Relaxed structures from a DFT study of Ti(NH3)Cl3 adsorbed on N/Ti-terminated TiN(100)

They can include metastable forms and reference structures, such as a clean host or a free molecule. Learned potentials proposed many of the starting structures, and made any amorphous part.

A slab (Cl3H3N49Ti49), relaxed in rev-vdW-DF2 with the first 48 atoms held:
104
Lattice="10.7848 0 0 -4.148 9.9552 0 0 0 25" pbc="T T F"
N 0.01 0 6
Ti 2.084 0.415 6
N 4.158 0.83 6
Ti 6.232 1.244 6
N 8.306 1.659 6
Ti -0.405 2.074 6
N 1.669 2.489 6
Ti 3.743 2.904 6
N 5.817 3.318 6
Ti 7.891 3.733 6
N -0.82 4.148 6
Ti 1.254 4.563 6
N 3.328 4.978 6
Ti 5.402 5.392 6
N 7.476 5.807 6
Ti -1.234 6.222 6
N 0.84 6.637 6
Ti 2.914 7.052 6
N 4.988 7.466 6
Ti 7.062 7.881 6
N -1.649 8.296 6
Ti 0.425 8.711 6
N 2.499 9.126 6
Ti 4.573 9.54 6
Ti 0.01 0 8.115
N 2.084 0.415 8.115
Ti 4.158 0.83 8.115
N 6.232 1.244 8.115
Ti 8.306 1.659 8.115
N -0.405 2.074 8.115
Ti 1.669 2.489 8.115
N 3.743 2.904 8.115
Ti 5.817 3.318 8.115
N 7.891 3.733 8.115
Ti -0.82 4.148 8.115
N 1.254 4.563 8.115
Ti 3.328 4.978 8.115
N 5.402 5.392 8.115
Ti 7.476 5.807 8.115
N -1.234 6.222 8.115
Ti 0.84 6.637 8.115
N 2.914 7.052 8.115
Ti 4.988 7.466 8.115
N 7.062 7.881 8.115
Ti -1.649 8.296 8.115
N 0.425 8.711 8.115
Ti 2.499 9.126 8.115
N 4.573 9.54 8.115
N 0.008 0 10.241
Ti 2.078 0.421 10.208
N 4.158 0.829 10.236
Ti 6.248 1.253 10.225
Ti -0.432 2.096 10.229
N 1.663 2.488 10.239
Ti 3.745 2.902 10.215
N 5.826 3.32 10.247
Ti 1.229 4.553 10.219
N 3.327 4.978 10.236
Ti 5.433 5.388 10.223
Ti -1.256 6.196 10.226
N 0.836 6.637 10.24
Ti 2.92 7.053 10.209
N 4.987 7.468 10.239
Ti 7.061 7.855 10.222
N -1.65 8.294 10.24
Ti 0.424 8.713 10.211
N 2.497 9.124 10.239
Ti 4.568 9.559 10.222
N 8.306 1.665 10.259
N -0.824 4.148 10.26
N 7.478 5.8 10.258
Ti 7.908 3.739 10.385
Ti 4.147 0.809 12.221
Ti 1.676 2.476 12.228
Ti 5.752 3.302 12.248
Ti 3.313 4.993 12.216
Ti 0.841 6.655 12.226
Ti 4.97 7.471 12.227
Ti -1.638 8.307 12.227
Ti 2.483 9.115 12.23
Ti -4.121 9.947 12.226
N -0.385 2.056 12.346
N 1.286 4.572 12.334
N -1.222 6.249 12.346
N 7.055 7.911 12.344
N 4.575 9.509 12.346
N 2.084 0.413 12.379
N 6.207 1.229 12.363
Ti 8.317 1.584 12.35
N 3.737 2.901 12.392
Ti -0.755 4.164 12.361
N 5.374 5.393 12.362
Ti 7.462 5.879 12.352
N 2.908 7.051 12.378
N 0.421 8.711 12.382
N 7.884 3.73 12.459
Ti 7.919 3.74 14.406
Cl 8.241 1.442 14.928
H 5.439 2.403 14.941
H 5.113 4.042 14.907
Cl -0.592 4.192 14.88
Cl 7.344 5.991 14.924
N 5.818 3.335 15.155
H 5.919 3.377 16.177

A slab (Cl3H3N49Ti49, net moment 0.2 μB), relaxed in rev-vdW-DF2 with the first 48 atoms held:
104
Lattice="10.7848 0 0 -4.148 9.9552 0 0 0 25" pbc="T T F"
N 0.01 0 6
Ti 2.084 0.415 6
N 4.158 0.83 6
Ti 6.232 1.244 6
N 8.306 1.659 6
Ti -0.405 2.074 6
N 1.669 2.489 6
Ti 3.743 2.904 6
N 5.817 3.318 6
Ti 7.891 3.733 6
N -0.82 4.148 6
Ti 1.254 4.563 6
N 3.328 4.978 6
Ti 5.402 5.392 6
N 7.476 5.807 6
Ti -1.234 6.222 6
N 0.84 6.637 6
Ti 2.914 7.052 6
N 4.988 7.466 6
Ti 7.062 7.881 6
N -1.649 8.296 6
Ti 0.425 8.711 6
N 2.499 9.126 6
Ti 4.573 9.54 6
Ti 0.01 0 8.115
N 2.084 0.415 8.115
Ti 4.158 0.83 8.115
N 6.232 1.244 8.115
Ti 8.306 1.659 8.115
N -0.405 2.074 8.115
Ti 1.669 2.489 8.115
N 3.743 2.904 8.115
Ti 5.817 3.318 8.115
N 7.891 3.733 8.115
Ti -0.82 4.148 8.115
N 1.254 4.563 8.115
Ti 3.328 4.978 8.115
N 5.402 5.392 8.115
Ti 7.476 5.807 8.115
N -1.234 6.222 8.115
Ti 0.84 6.637 8.115
N 2.914 7.052 8.115
Ti 4.988 7.466 8.115
N 7.062 7.881 8.115
Ti -1.649 8.296 8.115
N 0.425 8.711 8.115
Ti 2.499 9.126 8.115
N 4.573 9.54 8.115
N 0.009 0.001 10.238
Ti 2.084 0.39 10.22
N 4.157 0.828 10.239
Ti 6.231 1.246 10.211
N 8.305 1.659 10.238
Ti -0.408 2.093 10.22
N 1.668 2.489 10.24
Ti 3.737 2.911 10.208
N 5.818 3.319 10.236
Ti 7.907 3.748 10.226
Ti 1.227 4.585 10.229
N 3.325 4.978 10.242
Ti 5.412 5.394 10.226
N 7.487 5.809 10.244
Ti 2.889 7.041 10.22
N 4.987 7.466 10.236
Ti 7.092 7.87 10.224
Ti 0.405 8.685 10.225
N 2.495 9.126 10.239
Ti 4.579 9.539 10.208
N -0.82 4.154 10.257
N 0.835 6.637 10.261
N -1.647 8.289 10.256
Ti -1.221 6.226 10.379
Ti 10.777 0.005 12.225
Ti 4.169 0.841 12.227
Ti 8.291 1.647 12.228
Ti 1.686 2.48 12.226
Ti 5.808 3.293 12.221
Ti 3.332 4.964 12.231
Ti 4.972 7.486 12.217
Ti 2.499 9.143 12.227
N 2.078 0.445 12.345
N -0.402 2.042 12.346
Ti -0.807 4.069 12.346
N 1.274 4.544 12.347
Ti 7.429 5.795 12.271
N 2.942 7.06 12.339
Ti -1.666 8.372 12.347
N 0.436 8.738 12.347
N 6.229 1.244 12.382
N 3.744 2.902 12.379
N 7.868 3.712 12.353
N 5.394 5.389 12.405
N -1.237 6.22 12.442
Ti 0.903 6.653 12.363
N 7.033 7.888 12.351
N 4.567 9.54 12.378
H 6.466 5.609 14.377
Ti -1.247 6.22 14.381
Cl -0.917 3.928 14.931
N 7.324 5.781 14.94
Cl 1.028 6.675 14.883
Cl -1.822 8.463 14.929
H 7.43 4.949 15.534
H 7.104 6.592 15.53

A slab (Cl3H3N49Ti49, net moment 0.2 μB), relaxed in rev-vdW-DF2 with the first 48 atoms held:
104
Lattice="10.7848 0 0 -4.148 9.9552 0 0 0 25" pbc="T T F"
N 0.01 0 6
Ti 2.084 0.415 6
N 4.158 0.83 6
Ti 6.232 1.244 6
N 8.306 1.659 6
Ti -0.405 2.074 6
N 1.669 2.489 6
Ti 3.743 2.904 6
N 5.817 3.318 6
Ti 7.891 3.733 6
N -0.82 4.148 6
Ti 1.254 4.563 6
N 3.328 4.978 6
Ti 5.402 5.392 6
N 7.476 5.807 6
Ti -1.234 6.222 6
N 0.84 6.637 6
Ti 2.914 7.052 6
N 4.988 7.466 6
Ti 7.062 7.881 6
N -1.649 8.296 6
Ti 0.425 8.711 6
N 2.499 9.126 6
Ti 4.573 9.54 6
Ti 0.01 0 8.115
N 2.084 0.415 8.115
Ti 4.158 0.83 8.115
N 6.232 1.244 8.115
Ti 8.306 1.659 8.115
N -0.405 2.074 8.115
Ti 1.669 2.489 8.115
N 3.743 2.904 8.115
Ti 5.817 3.318 8.115
N 7.891 3.733 8.115
Ti -0.82 4.148 8.115
N 1.254 4.563 8.115
Ti 3.328 4.978 8.115
N 5.402 5.392 8.115
Ti 7.476 5.807 8.115
N -1.234 6.222 8.115
Ti 0.84 6.637 8.115
N 2.914 7.052 8.115
Ti 4.988 7.466 8.115
N 7.062 7.881 8.115
Ti -1.649 8.296 8.115
N 0.425 8.711 8.115
Ti 2.499 9.126 8.115
N 4.573 9.54 8.115
N 0.008 0.009 10.247
Ti 2.068 0.442 10.223
N 4.16 0.83 10.239
Ti 6.251 1.247 10.222
Ti 3.719 2.893 10.221
N 5.818 3.317 10.241
Ti 7.922 3.717 10.229
Ti 1.239 4.533 10.225
N 3.327 4.976 10.24
Ti 5.411 5.389 10.208
N 7.478 5.801 10.239
Ti -1.234 6.195 10.218
N 0.841 6.634 10.24
Ti 2.916 7.052 10.211
N 4.987 7.466 10.236
Ti 7.06 7.882 10.215
N -1.648 8.294 10.236
Ti 0.424 8.718 10.209
N 2.498 9.124 10.239
Ti 4.574 9.559 10.225
N 8.312 1.661 10.259
N 1.662 2.488 10.258
N -0.818 4.144 10.26
Ti -0.406 2.092 10.385
Ti 4.169 0.816 12.227
Ti 5.803 3.331 12.226
Ti 3.334 4.992 12.227
Ti 7.462 5.809 12.228
Ti 0.856 6.645 12.226
Ti 4.973 7.448 12.221
Ti -1.629 8.288 12.216
Ti 2.495 9.107 12.23
Ti 6.657 9.888 12.248
N 6.202 1.234 12.346
N 3.773 2.909 12.345
N 7.867 3.744 12.346
N 1.274 4.585 12.346
N -1.238 6.255 12.334
N 2.096 0.39 12.361
Ti 8.232 1.641 12.35
Ti 1.741 2.503 12.352
Ti -0.83 4.214 12.361
N 5.401 5.391 12.379
N 2.915 7.048 12.382
N 7.062 7.875 12.392
N 0.426 8.706 12.379
N 4.568 9.511 12.364
N -0.405 2.066 12.46
Ti -0.409 2.103 14.406
Cl 8.129 1.516 14.928
Cl 1.89 2.439 14.925
Cl -0.867 4.377 14.88
H 5.965 9.245 14.914
H -3.188 9.602 14.934
N 0.023 0.008 15.154
H -0.013 0.11 16.177

A slab (Cl3H3N49Ti49, net moment 0.2 μB), relaxed in rev-vdW-DF2 with the first 48 atoms held:
104
Lattice="10.7848 0 0 -4.148 9.9552 0 0 0 25" pbc="T T F"
N 0.01 0 6
Ti 2.084 0.415 6
N 4.158 0.83 6
Ti 6.232 1.244 6
N 8.306 1.659 6
Ti -0.405 2.074 6
N 1.669 2.489 6
Ti 3.743 2.904 6
N 5.817 3.318 6
Ti 7.891 3.733 6
N -0.82 4.148 6
Ti 1.254 4.563 6
N 3.328 4.978 6
Ti 5.402 5.392 6
N 7.476 5.807 6
Ti -1.234 6.222 6
N 0.84 6.637 6
Ti 2.914 7.052 6
N 4.988 7.466 6
Ti 7.062 7.881 6
N -1.649 8.296 6
Ti 0.425 8.711 6
N 2.499 9.126 6
Ti 4.573 9.54 6
Ti 0.01 0 8.115
N 2.084 0.415 8.115
Ti 4.158 0.83 8.115
N 6.232 1.244 8.115
Ti 8.306 1.659 8.115
N -0.405 2.074 8.115
Ti 1.669 2.489 8.115
N 3.743 2.904 8.115
Ti 5.817 3.318 8.115
N 7.891 3.733 8.115
Ti -0.82 4.148 8.115
N 1.254 4.563 8.115
Ti 3.328 4.978 8.115
N 5.402 5.392 8.115
Ti 7.476 5.807 8.115
N -1.234 6.222 8.115
Ti 0.84 6.637 8.115
N 2.914 7.052 8.115
Ti 4.988 7.466 8.115
N 7.062 7.881 8.115
Ti -1.649 8.296 8.115
N 0.425 8.711 8.115
Ti 2.499 9.126 8.115
N 4.573 9.54 8.115
Ti 2.062 0.389 10.226
N 4.154 0.83 10.24
Ti 6.239 1.246 10.209
N 8.306 1.661 10.239
Ti -0.406 2.047 10.221
N 1.668 2.487 10.24
Ti 3.743 2.906 10.211
N 5.816 3.317 10.239
Ti 7.887 3.751 10.222
N -0.821 4.148 10.241
Ti 1.248 4.57 10.208
N 3.328 4.977 10.236
Ti 5.419 5.4 10.225
Ti -1.262 6.244 10.229
N 0.834 6.636 10.239
Ti 2.915 7.05 10.215
N 4.997 7.468 10.248
Ti 0.399 8.701 10.218
N 2.497 9.126 10.236
Ti 4.604 9.536 10.222
N 7.476 5.813 10.259
N -1.654 8.296 10.26
N -4.136 9.948 10.258
Ti 7.079 7.887 10.385
Ti 4.159 0.848 12.226
Ti 8.289 1.664 12.227
Ti 1.681 2.501 12.227
Ti 5.801 3.307 12.23
Ti -0.803 4.14 12.226
Ti 3.317 4.957 12.221
Ti 0.846 6.624 12.228
Ti 4.922 7.45 12.248
Ti 2.483 9.141 12.216
N 2.097 0.442 12.346
N -0.412 2.104 12.345
N 7.894 3.702 12.347
N -1.215 6.204 12.346
N 0.456 8.72 12.334
Ti -0.004 0.072 12.352
N 6.227 1.243 12.379
N 3.739 2.904 12.382
N 1.254 4.561 12.378
N 5.378 5.377 12.364
Ti 7.488 5.731 12.351
N 2.907 7.05 12.392
Ti -1.584 8.312 12.361
N 4.545 9.541 12.361
N 7.054 7.879 12.459
Ti 7.088 7.891 14.406
Cl 10.666 0.187 14.925
Cl 7.409 5.59 14.928
H 4.622 6.546 14.931
H 4.274 8.179 14.907
Cl -1.421 8.34 14.88
N 4.988 7.481 15.152
H 5.086 7.519 16.174
